Relaxed structures: Pnma YAlO3(110) on R-3c Ga2O3(10-11)

1 cell of YAlO3(110) on 2 of Ga2O3(10-11), with [001] along [1-10-1]; the film is strained by +4.7% and −4.5% in the plane and −0.1% along its normal. The learned potential PET-MAD placed the film on the substrate, for up to three pairs of terminations. DFT then relaxed up to 6 Å on each side of the interface, with the rest of the substrate held and the rest of the film rigid, and the same atoms of each slab alone.

The interface (18 Al, 36 Ga, 108 O and 18 Y atoms), relaxed in r2SCAN+rVV10:
180
Lattice="2.4927 4.6996 0 -7.4782 4.6996 0 0 0 51.84" pbc="T T F"
O -3.947 4.528 6.709
O 1.039 4.528 6.709
Ga -2.439 3.928 7.452
Ga -4.932 8.627 7.452
O -1.2 2.564 7.561
O -3.693 7.264 7.561
Ga -4.686 5.668 7.916
Ga 0.299 5.668 7.916
O -6.516 5.424 8.2
O -1.531 5.424 8.2
O -3.278 3.15 9.015
O -5.771 7.849 9.015
Ga 0.027 2.318 9.114
Ga -2.466 7.018 9.114
O -1.404 0.952 9.679
O -3.897 5.652 9.679
Ga -2.497 4.293 10.263
Ga -4.99 8.993 10.263
O -0.738 3.575 10.455
O -3.231 8.275 10.455
O -6.702 6.022 10.922
O -1.716 6.022 10.922
Ga -4.978 5.304 11.277
Ga 0.008 5.304 11.277
O -3.5 3.942 11.798
O 1.485 3.942 11.798
Ga 0 2.582 12.172
Ga -2.493 7.282 12.172
O -1.736 1.837 12.547
O -4.229 6.537 12.547
O -5.742 4.328 12.986
O -0.756 4.328 12.986
Ga -2.493 3.583 13.362
Ga -4.986 8.283 13.362
O 0.98 2.238 13.794
O -1.513 6.938 13.794
Ga -4.986 5.593 14.227
Ga 0 5.593 14.227
O -3.249 4.848 14.602
O 1.736 4.848 14.602
O -1.736 2.64 15.041
O -4.229 7.339 15.041
Ga 0 1.895 15.416
Ga -2.493 6.594 15.416
O -5.966 5.249 15.849
O -0.98 5.249 15.849
Ga -2.493 3.905 16.282
Ga -4.986 8.604 16.282
O -4.229 3.159 16.657
O 0.756 3.159 16.657
O -0.756 0.951 17.096
O -3.249 5.65 17.096
Ga -4.986 4.905 17.472
Ga 0 4.905 17.472
O -1.513 3.561 17.904
O -4.005 8.26 17.904
Ga 0 2.216 18.337
Ga -2.493 6.915 18.337
O -5.742 6.17 18.712
O -0.756 6.17 18.712
O -4.229 3.962 19.151
O 0.756 3.962 19.151
Ga -2.489 3.224 19.548
Ga -4.995 7.907 19.501
O -3.469 6.569 19.939
O -0.973 1.881 19.973
Ga -5 5.225 20.374
Ga 0.007 5.23 20.392
O -6.722 4.452 20.745
O -1.71 4.458 20.824
O -3.255 2.256 21.212
O -5.769 6.943 21.163
Ga -2.491 6.2 21.547
Ga -0.004 1.516 21.609
O -3.981 4.907 21.964
O 0.989 4.898 22.002
Ga -4.932 8.195 22.371
Ga -2.515 3.48 22.53
O -3.294 7.376 22.816
O -0.819 2.696 22.947
O -6.663 5.178 23.267
O -1.668 5.204 23.436
Ga 0.084 4.448 23.635
Ga -4.818 4.723 23.64
O 1.493 3.079 23.845
O -3.612 3.253 23.993
Ga -2.459 6.656 24.431
Ga -0.082 1.72 24.558
O 0.755 5.457 25.109
O -4.155 5.76 25.052
O -0.105 3.171 25.796
Y -5.067 8.078 25.793
O -6.633 5.409 25.898
O -2.798 7.801 25.927
Al -0.091 4.798 26.717
Al -5.008 4.908 26.677
O -5.097 6.699 27.504
O -0.439 6.389 27.626
Y -0.075 1.821 27.714
O 1.397 4.482 27.714
O -3.547 4.596 27.672
O -1.047 3.856 27.949
Y -2.676 6.645 27.969
O -6.061 4.175 28.14
Al -2.605 3.412 28.712
Al -5.058 8.066 28.892
O 0.919 2.556 29.574
Y -0.024 4.873 29.725
O -4.056 2.972 29.825
O -1.613 2.241 29.939
O -4.014 6.906 29.874
O -2.241 4.96 29.963
Y -5.149 4.985 30.06
O 2.405 4.742 30.229
Al -0.109 1.856 30.978
Al -2.604 6.551 30.982
O -0.129 3.712 31.679
Y -2.499 3.429 31.844
O -6.072 6.161 31.945
O -5.501 3.458 32.031
O -3.629 5.402 32.065
O -1.195 6.232 32.129
Y -5.229 8.255 32.241
O -1.136 1.203 32.416
Al -5.125 5.024 33.121
Al -0.138 5.025 33.12
O -1.632 4.146 33.824
Y -2.525 6.493 33.999
O 0.919 3.818 34.111
O -6.618 4.647 34.176
O -4.745 6.59 34.209
O -4.175 3.889 34.295
Y -0.269 1.921 34.397
O -0.146 6.335 34.562
Al -2.664 3.479 35.271
Al -5.157 8.178 35.27
O -2.689 5.321 35.98
Y -5.059 5.037 36.145
O -1.153 3.07 36.246
O -0.582 0.367 36.332
O -6.189 7.011 36.366
O -3.755 7.841 36.43
Y -0.31 5.164 36.542
O -3.695 2.812 36.717
Al -0.206 1.933 37.421
Al -2.697 6.633 37.421
O -4.191 5.754 38.125
Y -5.084 8.101 38.3
O -1.64 5.427 38.411
O -1.7 1.556 38.477
O 0.174 3.499 38.51
O -6.734 5.497 38.596
Y -2.829 3.53 38.698
O -2.706 7.944 38.863
Al -5.211 5.107 39.577
Al -0.242 5.101 39.601
O -5.236 6.939 40.235
Y -0.171 1.962 40.398
O -3.099 2.005 40.645
O -3.688 4.707 40.562
O -1.26 3.961 40.737
O 1.185 4.758 40.708
Y -2.823 6.775 40.789
O -6.251 4.429 40.988
Al -5.253 8.234 41.646
Al -2.726 3.609 41.873
O 0.74 2.622 42.308
Y -0.084 5.054 42.649
O -4.299 3.262 42.735
O -4.225 7.002 42.657
Y -5.474 5.182 42.948
O -2.313 5.256 42.898
O -1.802 2.381 43.007
O 2.255 4.733 43.144
Al -2.741 6.799 43.676
Al -0.223 2.336 43.813
O 0.011 3.944 44.557
O -6.388 6.237 44.774
Y -5.308 8.206 44.979
O -3.305 7.487 45.129

The strained slab of Pnma YAlO3(110) alone (18 Al, 54 O and 18 Y atoms), relaxed in r2SCAN+rVV10:
90
Lattice="2.4927 4.6996 0 -7.4782 4.6996 0 0 0 33.6" pbc="T T F"
O 0.469 4.182 6.945
Y -5.014 8.174 7.121
O -6.455 5.444 7.328
O -2.85 7.761 7.543
Al -5.116 4.675 8.288
Al -0.095 4.86 8.396
O -5.083 6.886 8.941
Y 0.122 1.774 9.15
O -3.535 4.588 9.095
O -0.499 6.408 9.177
O -1.029 3.711 9.35
O 1.397 4.625 9.404
Y -2.744 6.625 9.424
O -6.077 4.327 9.777
Al -2.6 3.363 10.208
Al -5.06 8.113 10.439
O 0.926 2.531 11.094
O -4.063 2.989 11.342
Y -0.01 4.884 11.295
O -2.229 4.945 11.445
O -4.016 6.904 11.381
O -1.629 2.249 11.507
Y -5.144 4.992 11.68
O 2.399 4.721 11.839
Al -0.112 1.85 12.507
Al -2.59 6.555 12.484
O -0.125 3.712 13.219
Y -2.495 3.428 13.384
O -6.067 6.16 13.485
O -5.496 3.457 13.571
O -3.625 5.402 13.605
O -1.191 6.232 13.669
Y -5.225 8.255 13.78
O -1.131 1.203 13.956
Al -5.12 5.023 14.66
Al -0.133 5.024 14.66
O -1.627 4.145 15.364
Y -2.52 6.492 15.539
O 0.924 3.818 15.65
O -6.614 4.647 15.716
O -4.74 6.59 15.749
O -4.17 3.888 15.835
Y -0.265 1.921 15.936
O -0.142 6.335 16.102
Al -2.659 3.479 16.811
Al -5.152 8.178 16.81
O -2.684 5.32 17.52
Y -5.054 5.037 17.685
O -1.149 3.069 17.786
O -0.578 0.366 17.872
O -6.184 7.01 17.905
O -3.75 7.84 17.97
Y -0.306 5.164 18.081
O -3.691 2.811 18.257
Al -0.201 1.932 18.961
Al -2.693 6.633 18.96
O -4.187 5.754 19.664
Y -5.08 8.101 19.84
O -1.695 1.556 20.017
O 0.178 3.498 20.05
O -1.636 5.426 19.951
O -6.73 5.497 20.135
Y -2.824 3.529 20.237
O -2.701 7.943 20.403
Al -5.206 5.106 21.117
Al -0.238 5.101 21.141
O -5.232 6.939 21.775
Y -0.167 1.961 21.938
O -3.683 4.707 22.102
O -3.094 2.005 22.184
O 1.189 4.757 22.247
O -1.255 3.961 22.277
Y -2.819 6.774 22.328
O -6.246 4.428 22.527
Al -5.248 8.233 23.186
Al -2.722 3.608 23.413
O 0.744 2.622 23.848
Y -0.079 5.054 24.189
O -4.221 7.001 24.196
O -4.294 3.261 24.275
O -2.309 5.255 24.438
O -1.797 2.381 24.547
Y -5.469 5.182 24.488
O 2.259 4.732 24.684
Al -2.736 6.799 25.215
Al -0.218 2.335 25.353
O 0.016 3.944 26.097
O -6.384 6.237 26.314
Y -5.303 8.205 26.519
O -3.3 7.487 26.669

The interface (18 Al, 36 Ga, 108 O and 18 Y atoms), relaxed in r2SCAN+rVV10:
180
Lattice="2.4927 4.6996 0 -7.4782 4.6996 0 0 0 51.2" pbc="T T F"
O -3.947 4.528 6.54
O 1.039 4.528 6.54
Ga -2.439 3.928 7.283
Ga -4.932 8.627 7.283
O -1.2 2.564 7.392
O -3.693 7.264 7.392
Ga -4.686 5.668 7.747
Ga 0.299 5.668 7.747
O -6.516 5.424 8.031
O -1.531 5.424 8.031
O -3.278 3.15 8.846
O -5.771 7.849 8.846
Ga 0.027 2.318 8.945
Ga -2.466 7.018 8.945
O -1.404 0.952 9.51
O -3.897 5.652 9.51
Ga -2.497 4.293 10.094
Ga -4.99 8.993 10.094
O -0.738 3.575 10.286
O -3.231 8.275 10.286
O -6.702 6.022 10.753
O -1.716 6.022 10.753
Ga -4.978 5.304 11.108
Ga 0.008 5.304 11.108
O -3.5 3.942 11.629
O 1.485 3.942 11.629
Ga 0 2.582 12.003
Ga -2.493 7.282 12.003
O -1.736 1.837 12.378
O -4.229 6.537 12.378
O -5.742 4.328 12.817
O -0.756 4.328 12.817
Ga -2.493 3.583 13.193
Ga -4.986 8.283 13.193
O 0.98 2.238 13.625
O -1.513 6.938 13.625
Ga -4.986 5.593 14.058
Ga 0 5.593 14.058
O -3.249 4.848 14.433
O 1.736 4.848 14.433
O -1.736 2.64 14.872
O -4.229 7.339 14.872
Ga 0 1.895 15.248
Ga -2.493 6.594 15.248
O -5.966 5.249 15.68
O -0.98 5.249 15.68
Ga -2.493 3.905 16.113
Ga -4.986 8.604 16.113
O -4.229 3.159 16.488
O 0.756 3.159 16.488
O -0.756 0.951 16.927
O -3.249 5.65 16.927
Ga -4.986 4.905 17.303
Ga 0 4.905 17.303
O -1.513 3.561 17.735
O -4.005 8.26 17.735
Ga 0 2.216 18.168
Ga -2.493 6.915 18.168
O -5.742 6.17 18.543
O -0.756 6.17 18.543
O -4.229 3.962 18.982
O 0.756 3.962 18.982
Ga -4.994 7.91 19.338
Ga -2.489 3.222 19.374
O -0.969 1.883 19.808
O -3.474 6.567 19.763
Ga -5.007 5.223 20.206
Ga 0.015 5.232 20.221
O -6.723 4.452 20.584
O -1.706 4.458 20.649
O -3.254 2.254 21.035
O -5.769 6.947 21.005
Ga -2.494 6.198 21.357
Ga 0.002 1.516 21.455
O -3.985 4.906 21.792
O 0.996 4.897 21.834
Ga -4.94 8.197 22.226
Ga -2.507 3.486 22.342
O -3.304 7.359 22.629
O -0.811 2.712 22.785
O -6.658 5.173 23.109
O -1.667 5.211 23.251
Ga 0.087 4.469 23.457
Ga -4.818 4.728 23.477
O 1.483 3.076 23.716
O -3.603 3.26 23.795
Ga -2.454 6.662 24.212
Ga -0.086 1.768 24.429
O 0.783 5.462 24.902
O -4.15 5.743 24.925
O -2.823 7.831 25.646
O -0.133 3.227 25.718
Y -5.105 8.128 25.68
O -6.649 5.47 25.752
Al -5.045 4.907 26.448
Al -0.05 4.913 26.569
O -2.849 1.893 27.206
O 1.436 4.576 27.506
O -5.224 6.7 27.483
O -3.622 4.636 27.561
Y -2.616 6.636 27.624
Y -0.104 1.955 27.666
O -6.028 4.02 27.808
O -1.096 4.162 27.874
Al -2.597 3.362 28.486
Al -5.053 8.223 28.696
O -4.056 2.689 29.405
O -1.52 2.227 29.561
Y -4.932 4.955 29.563
O 0.922 3.055 29.666
O -7.197 5.031 29.808
O -4.08 7.049 29.81
Y -0.228 5.045 29.861
O -2.547 4.863 30.035
Al -0.129 1.93 30.772
Al -2.587 6.658 30.824
O -5.118 3.811 31.503
Y -4.995 8.228 31.669
O -1.09 6.26 31.77
O -1.14 0.802 31.89
O -0.519 3.557 31.856
O -6.184 6.332 31.954
Y -2.74 3.655 32.065
O -3.632 6.002 32.24
Al -5.127 5.124 32.944
Al -0.142 5.123 32.945
O -6.621 4.245 33.648
Y -0.035 1.893 33.824
O -4.07 3.918 33.935
O -2.256 1.99 34.034
O -1.636 4.746 34.001
O 0.807 3.988 34.119
Y -2.765 6.72 34.221
O -5.135 6.434 34.387
Al -2.667 3.578 35.095
Al -5.16 8.278 35.096
O -0.199 0.72 35.804
Y -0.077 5.136 35.969
O -3.649 7.868 36.071
O -3.699 2.41 36.19
O -3.078 5.165 36.156
O -1.265 3.24 36.255
Y -5.299 5.263 36.366
O 1.287 2.911 36.541
Al -0.208 2.033 37.245
Al -2.702 6.732 37.246
O -1.702 1.154 37.949
Y -2.595 3.501 38.124
O -6.629 5.526 38.236
O -4.815 3.598 38.335
O -4.196 6.355 38.302
O -1.752 5.596 38.42
Y -5.325 8.329 38.522
O -0.216 3.343 38.688
Al -0.248 5.2 39.39
Al -5.249 5.21 39.468
O -2.782 2.367 40.106
Y -2.669 6.768 40.242
O -6.289 3.982 40.404
O 1.247 4.822 40.373
O -5.671 6.85 40.385
Y -0.353 2.177 40.637
O -3.859 4.923 40.711
O -1.308 4.584 40.843
Al -2.741 3.654 41.496
Al -5.253 8.357 41.493
O -4.182 2.898 42.304
O 0.225 0.477 42.531
O -1.645 2.498 42.509
O 0.701 3.349 42.626
O -4.337 7.187 42.644
Y -0.371 5.306 42.808
Y -5.067 5.104 42.892
O -2.586 5.24 43.37
Al -2.802 6.968 43.497
Al -0.266 1.882 43.62
O 1.018 5.521 44.515
Y -5.287 8.384 44.503
O -5.541 3.578 44.594
O -6.293 6.499 44.659

The strained slab of Pnma YAlO3(110) alone (18 Al, 54 O and 18 Y atoms), relaxed in r2SCAN+rVV10:
90
Lattice="2.4927 4.6996 0 -7.4782 4.6996 0 0 0 33.6" pbc="T T F"
O 0.224 3.572 7.309
O -6.522 5.356 7.254
O -3.86 6.331 7.393
Y -5.028 8.162 7.379
Al -5.069 5.276 8.286
Al -0.033 4.881 8.397
O -2.739 1.906 8.512
Y -0.27 2.052 8.997
Y -2.458 6.545 9.093
O -6.026 3.811 9.277
O 1.494 4.67 9.263
O -3.688 4.656 9.392
O -5.559 6.678 9.373
O -1.155 4.264 9.586
Al -2.589 3.514 10.412
Al -5.059 8.2 10.399
O -4.013 2.57 11.051
O -1.465 2.243 11.182
Y -4.981 4.991 11.266
O 0.963 3.171 11.492
O -7.143 5.006 11.511
O -4.073 7.039 11.515
Y -0.157 5.088 11.653
O -2.544 4.799 11.789
Al -0.08 1.952 12.431
Al -2.584 6.659 12.508
O -5.11 3.814 13.209
Y -4.987 8.23 13.373
O -1.081 6.263 13.475
O -1.131 0.805 13.594
O -0.51 3.56 13.56
O -6.176 6.334 13.659
Y -2.732 3.658 13.77
O -3.624 6.005 13.945
Al -5.118 5.127 14.649
Al -0.134 5.126 14.65
O -6.612 4.248 15.353
Y -0.027 1.895 15.528
O -4.061 3.921 15.64
O -2.247 1.992 15.739
O -1.628 4.749 15.706
O 0.816 3.991 15.824
Y -2.757 6.723 15.926
O -5.127 6.437 16.092
Al -2.659 3.581 16.8
Al -5.152 8.281 16.8
O -0.191 0.723 17.509
Y -0.068 5.139 17.674
O -3.641 7.871 17.776
O -3.691 2.413 17.895
O -3.07 5.168 17.861
O -1.257 3.243 17.959
Y -5.291 5.266 18.071
O 1.295 2.914 18.246
Al -0.199 2.036 18.95
Al -2.694 6.734 18.951
O -1.694 1.157 19.654
Y -2.587 3.504 19.829
O -6.621 5.529 19.941
O -4.807 3.601 20.04
O -4.187 6.358 20.007
O -1.744 5.599 20.125
Y -5.317 8.331 20.227
O -0.208 3.346 20.393
Al -0.239 5.203 21.095
Al -5.24 5.213 21.173
O -2.774 2.37 21.811
Y -2.661 6.771 21.947
O -6.281 3.985 22.109
O 1.255 4.824 22.078
O -5.662 6.853 22.09
Y -0.344 2.18 22.342
O -3.851 4.926 22.416
O -1.3 4.587 22.547
Al -2.733 3.657 23.201
Al -5.245 8.36 23.198
O -4.174 2.901 24.009
O 0.234 0.48 24.236
O -1.636 2.501 24.214
O 0.709 3.352 24.331
O -4.329 7.19 24.349
Y -0.363 5.309 24.512
Y -5.059 5.107 24.597
O -2.578 5.243 25.075
Al -2.794 6.971 25.202
Al -0.257 1.885 25.325
O 1.026 5.524 26.22
Y -5.278 8.387 26.208
O -5.533 3.58 26.299
O -6.285 6.502 26.364
